Relaxed structures from a DFT study of a free-standing 0.31 nm thick (010) film of RhSi (Pnma); 2 atomic layers

They can include metastable forms, forms that only their symmetry keeps from distorting, and reference structures, such as a clean host or a free molecule. Many lattices were held, and may come from another functional.

A film (4 Rh and 4 Si atoms), relaxed in PBEsol:
8
Lattice="5.5466 0 0 0 6.3818 0 0 0 16.5" pbc="T T F"
Si 4.483 3.413 7.603
Si 1.709 6.159 7.603
Rh 5.505 1.342 7.75
Rh 2.731 1.849 7.75
Rh 2.815 4.532 8.75
Rh 0.042 5.04 8.75
Si 3.837 0.222 8.897
Si 1.064 2.968 8.897

A film (4 Rh and 4 Si atoms), relaxed in r2SCAN:
8
Lattice="5.5466 0 0 0 6.3818 0 0 0 16.5" pbc="T T F"
Si 4.494 3.418 7.6
Si 1.72 6.155 7.6
Rh 5.502 1.337 7.743
Rh 2.729 1.854 7.743
Rh 2.818 4.528 8.757
Rh 0.044 5.045 8.757
Si 3.826 0.227 8.9
Si 1.053 2.964 8.9
